Relaxed structures from a DFT study of CCHCC adsorbed on W(110)

They can include metastable forms and reference structures, such as a clean host or a free molecule. Learned potentials proposed many of the starting structures, and made any amorphous part.

A slab (C4HW64), relaxed in rev-vdW-DF2 with the first 32 atoms held:
69
Lattice="10.9878 0 0 -3.6626 10.3594 0 0 0 22.5" pbc="T T F"
W 0 0 6
W 2.747 0 6
W 5.494 0 6
W 8.241 0 6
W -0.916 2.59 6
W 1.831 2.59 6
W 4.578 2.59 6
W 7.325 2.59 6
W -1.831 5.18 6
W 0.916 5.18 6
W 3.663 5.18 6
W 6.41 5.18 6
W -2.747 7.769 6
W 0 7.769 6
W 2.747 7.769 6
W 5.494 7.769 6
W 0.916 1.295 8.243
W 3.663 1.295 8.243
W 6.41 1.295 8.243
W 9.156 1.295 8.243
W 0 3.885 8.243
W 2.747 3.885 8.243
W 5.494 3.885 8.243
W 8.241 3.885 8.243
W -0.916 6.475 8.243
W 1.831 6.475 8.243
W 4.578 6.475 8.243
W 7.325 6.475 8.243
W -1.831 9.064 8.243
W 0.916 9.064 8.243
W 3.663 9.064 8.243
W 6.41 9.064 8.243
W 6.393 5.141 10.448
W 0.006 0.001 10.5
W 2.755 0.008 10.482
W 5.501 0 10.497
W 1.82 2.596 10.495
W 4.569 2.585 10.496
W 7.314 2.578 10.482
W 10.064 2.591 10.503
W 0.905 5.184 10.497
W 3.653 5.18 10.484
W 9.145 5.168 10.497
W -2.74 7.776 10.49
W 0.008 7.795 10.459
W 2.748 7.774 10.485
W 5.495 7.771 10.499
W 4.591 10.354 10.502
W 5.505 3.893 12.639
W 1.841 6.484 12.649
W 4.534 6.473 12.642
W 7.225 6.468 12.614
W 0.932 9.075 12.637
W 0.902 1.3 12.66
W 3.66 1.288 12.653
W 6.414 1.321 12.656
W 9.173 1.302 12.662
W 2.733 3.883 12.657
W 8.248 3.903 12.735
W -0.864 6.469 12.668
W -1.814 9.091 12.687
W 3.671 9.075 12.663
W 0.034 3.859 12.779
W 6.398 9.085 12.793
C -1.35 4.84 14.047
C 7.706 8.107 14.051
C -2.424 7.019 14.224
C -1.519 6.075 14.811
H -0.884 6.331 15.668

A slab (C4HW64), relaxed in rev-vdW-DF2 with the first 32 atoms held:
69
Lattice="10.9878 0 0 -3.6626 10.3594 0 0 0 22.5" pbc="T T F"
W 0 0 6
W 2.747 0 6
W 5.494 0 6
W 8.241 0 6
W -0.916 2.59 6
W 1.831 2.59 6
W 4.578 2.59 6
W 7.325 2.59 6
W -1.831 5.18 6
W 0.916 5.18 6
W 3.663 5.18 6
W 6.41 5.18 6
W -2.747 7.769 6
W 0 7.769 6
W 2.747 7.769 6
W 5.494 7.769 6
W 0.916 1.295 8.243
W 3.663 1.295 8.243
W 6.41 1.295 8.243
W 9.156 1.295 8.243
W 0 3.885 8.243
W 2.747 3.885 8.243
W 5.494 3.885 8.243
W 8.241 3.885 8.243
W -0.916 6.475 8.243
W 1.831 6.475 8.243
W 4.578 6.475 8.243
W 7.325 6.475 8.243
W -1.831 9.064 8.243
W 0.916 9.064 8.243
W 3.663 9.064 8.243
W 6.41 9.064 8.243
W 0.007 0.025 10.468
W 2.752 0.005 10.477
W 8.24 0 10.508
W -0.912 2.594 10.485
W 1.838 2.593 10.495
W 4.587 2.59 10.493
W 7.336 2.592 10.508
W 0.903 5.175 10.493
W 3.649 5.174 10.476
W 6.397 5.184 10.504
W 9.146 5.184 10.496
W 2.736 7.744 10.461
W -2.742 7.764 10.481
W -0.003 7.769 10.482
W 5.485 7.774 10.506
W 1.835 10.356 10.499
W 0.944 1.318 12.647
W 2.751 3.904 12.644
W 1.812 6.472 12.642
W -1.799 9.07 12.638
W 0.887 9.057 12.647
W 6.531 9.114 12.637
W 3.652 1.3 12.66
W 9.171 1.262 12.728
W -0.012 3.869 12.653
W 5.503 3.892 12.655
W 8.227 3.898 12.654
W -0.921 6.476 12.658
W 4.579 6.489 12.708
W 3.55 9.025 12.701
W 6.359 1.32 12.766
W 7.352 6.486 12.777
C 7.639 0.365 14.03
C 6.015 7.46 13.989
C 5.028 9.799 14.152
C 4.987 8.353 14.543
H 4.465 8.104 15.478

A slab (C4HW64), relaxed in rev-vdW-DF2 with the first 32 atoms held:
69
Lattice="10.9878 0 0 -3.6626 10.3594 0 0 0 22.5" pbc="T T F"
W 0 0 6
W 2.747 0 6
W 5.494 0 6
W 8.241 0 6
W -0.916 2.59 6
W 1.831 2.59 6
W 4.578 2.59 6
W 7.325 2.59 6
W -1.831 5.18 6
W 0.916 5.18 6
W 3.663 5.18 6
W 6.41 5.18 6
W -2.747 7.769 6
W 0 7.769 6
W 2.747 7.769 6
W 5.494 7.769 6
W 0.916 1.295 8.243
W 3.663 1.295 8.243
W 6.41 1.295 8.243
W 9.156 1.295 8.243
W 0 3.885 8.243
W 2.747 3.885 8.243
W 5.494 3.885 8.243
W 8.241 3.885 8.243
W -0.916 6.475 8.243
W 1.831 6.475 8.243
W 4.578 6.475 8.243
W 7.325 6.475 8.243
W -1.831 9.064 8.243
W 0.916 9.064 8.243
W 3.663 9.064 8.243
W 6.41 9.064 8.243
W 2.761 0.028 10.463
W 5.5 0 10.485
W -0.906 2.588 10.498
W 1.84 2.609 10.471
W 4.582 2.587 10.492
W 7.336 2.577 10.494
W 0.902 5.191 10.495
W 3.652 5.181 10.497
W 6.396 5.152 10.454
W 9.143 5.184 10.501
W 5.495 7.739 10.472
W -0.01 7.776 10.501
W 2.744 7.772 10.489
W 8.227 7.77 10.493
W 4.592 10.346 10.505
W -3.654 10.355 10.508
W 3.691 1.297 12.643
W 2.743 3.878 12.644
W 5.5 3.898 12.643
W 4.584 6.488 12.641
W 3.655 9.066 12.646
W 0.94 1.318 12.679
W 6.402 1.296 12.664
W -0.014 3.909 12.65
W 8.246 3.885 12.662
W -0.898 6.447 12.701
W 1.817 6.477 12.661
W 7.328 6.458 12.728
W 6.395 9.022 12.711
W -1.75 9.07 12.709
W 0.923 9.068 12.665
W 9.117 1.316 12.756
C 10.38 0.428 14.057
C 8.039 7.739 14.092
C -3.138 10.031 14.255
C -2.507 8.871 14.848
H -1.84 8.877 15.713

A slab (C4HW64), relaxed in rev-vdW-DF2 with the first 32 atoms held:
69
Lattice="10.9878 0 0 -3.6626 10.3594 0 0 0 22.5" pbc="T T F"
W 0 0 6
W 2.747 0 6
W 5.494 0 6
W 8.241 0 6
W -0.916 2.59 6
W 1.831 2.59 6
W 4.578 2.59 6
W 7.325 2.59 6
W -1.831 5.18 6
W 0.916 5.18 6
W 3.663 5.18 6
W 6.41 5.18 6
W -2.747 7.769 6
W 0 7.769 6
W 2.747 7.769 6
W 5.494 7.769 6
W 0.916 1.295 8.243
W 3.663 1.295 8.243
W 6.41 1.295 8.243
W 9.156 1.295 8.243
W 0 3.885 8.243
W 2.747 3.885 8.243
W 5.494 3.885 8.243
W 8.241 3.885 8.243
W -0.916 6.475 8.243
W 1.831 6.475 8.243
W 4.578 6.475 8.243
W 7.325 6.475 8.243
W -1.831 9.064 8.243
W 0.916 9.064 8.243
W 3.663 9.064 8.243
W 6.41 9.064 8.243
W 3.679 5.219 10.448
W 5.481 0.006 10.501
W 8.234 0 10.497
W 1.824 2.584 10.49
W 4.577 2.588 10.499
W 7.323 2.586 10.485
W 10.064 2.564 10.459
W -1.82 5.176 10.497
W 0.927 5.192 10.497
W 6.419 5.18 10.484
W -2.736 7.763 10.495
W 0.008 7.768 10.503
W 2.758 7.782 10.482
W 5.503 7.775 10.496
W -0.922 10.358 10.5
W 7.317 10.352 10.482
W 9.14 1.285 12.637
W 2.847 3.891 12.614
W 5.537 3.886 12.642
W 8.231 3.876 12.649
W 4.566 6.467 12.639
W 0.898 1.269 12.687
W 6.401 1.284 12.663
W -0.052 3.89 12.668
W 1.824 6.456 12.735
W 7.339 6.477 12.657
W 3.658 9.039 12.656
W -1.818 9.06 12.66
W 0.899 9.058 12.662
W 6.412 9.072 12.653
W 3.674 1.274 12.793
W -0.95 6.501 12.779
C 0.433 5.519 14.048
C 2.366 2.252 14.051
C 1.507 3.34 14.224
C 0.602 4.283 14.811
H -0.034 4.027 15.666

A slab (C4HW64), relaxed in rev-vdW-DF2 with the first 32 atoms held:
69
Lattice="10.9878 0 0 -3.6626 10.3594 0 0 0 22.5" pbc="T T F"
W 0 0 6
W 2.747 0 6
W 5.494 0 6
W 8.241 0 6
W -0.916 2.59 6
W 1.831 2.59 6
W 4.578 2.59 6
W 7.325 2.59 6
W -1.831 5.18 6
W 0.916 5.18 6
W 3.663 5.18 6
W 6.41 5.18 6
W -2.747 7.769 6
W 0 7.769 6
W 2.747 7.769 6
W 5.494 7.769 6
W 0.916 1.295 8.243
W 3.663 1.295 8.243
W 6.41 1.295 8.243
W 9.156 1.295 8.243
W 0 3.885 8.243
W 2.747 3.885 8.243
W 5.494 3.885 8.243
W 8.241 3.885 8.243
W -0.916 6.475 8.243
W 1.831 6.475 8.243
W 4.578 6.475 8.243
W 7.325 6.475 8.243
W -1.831 9.064 8.243
W 0.916 9.064 8.243
W 3.663 9.064 8.243
W 6.41 9.064 8.243
W 2.748 -0.001 10.508
W 5.492 0.011 10.508
W 1.853 2.605 10.468
W 4.581 2.595 10.485
W 7.332 2.581 10.496
W 10.065 2.592 10.481
W -1.831 5.176 10.482
W 0.919 5.186 10.477
W 3.663 5.187 10.495
W 6.409 5.166 10.493
W -0.004 7.771 10.499
W 2.744 7.778 10.493
W 5.493 7.755 10.476
W 8.221 7.75 10.461
W 4.586 10.349 10.504
W -3.655 10.353 10.506
W 0.922 1.425 12.637
W -0.006 3.917 12.638
W 2.76 3.919 12.647
W -0.912 6.445 12.647
W 4.596 6.484 12.644
W 7.329 6.456 12.642
W 3.626 1.297 12.727
W 6.427 1.286 12.654
W 5.483 3.868 12.653
W 8.244 3.88 12.658
W 1.84 6.466 12.661
W -1.831 8.944 12.702
W 3.667 9.075 12.655
W 6.424 9.069 12.709
W 9.158 1.324 12.777
W 0.957 9.025 12.766
C 10.522 0.388 13.989
C -0.37 9.913 14.03
C 2.07 0.238 14.151
C -2.942 10.077 14.542
H -3.002 9.502 15.479
